Relaxed crystal structures

ZnBeSiO4 (I-4), relaxed in r2SCAN:
{"group": "I-4", "cell": {"a": 4.37, "c": 7.441}, "sites": [["Si", "2a", 0, 0, 0], ["Zn", "2b", 0, 0, 0.5], ["Be", "2c", 0, 0.5, 0.25], ["O", "8g", 0.1757, 0.2566, 0.1222]]}
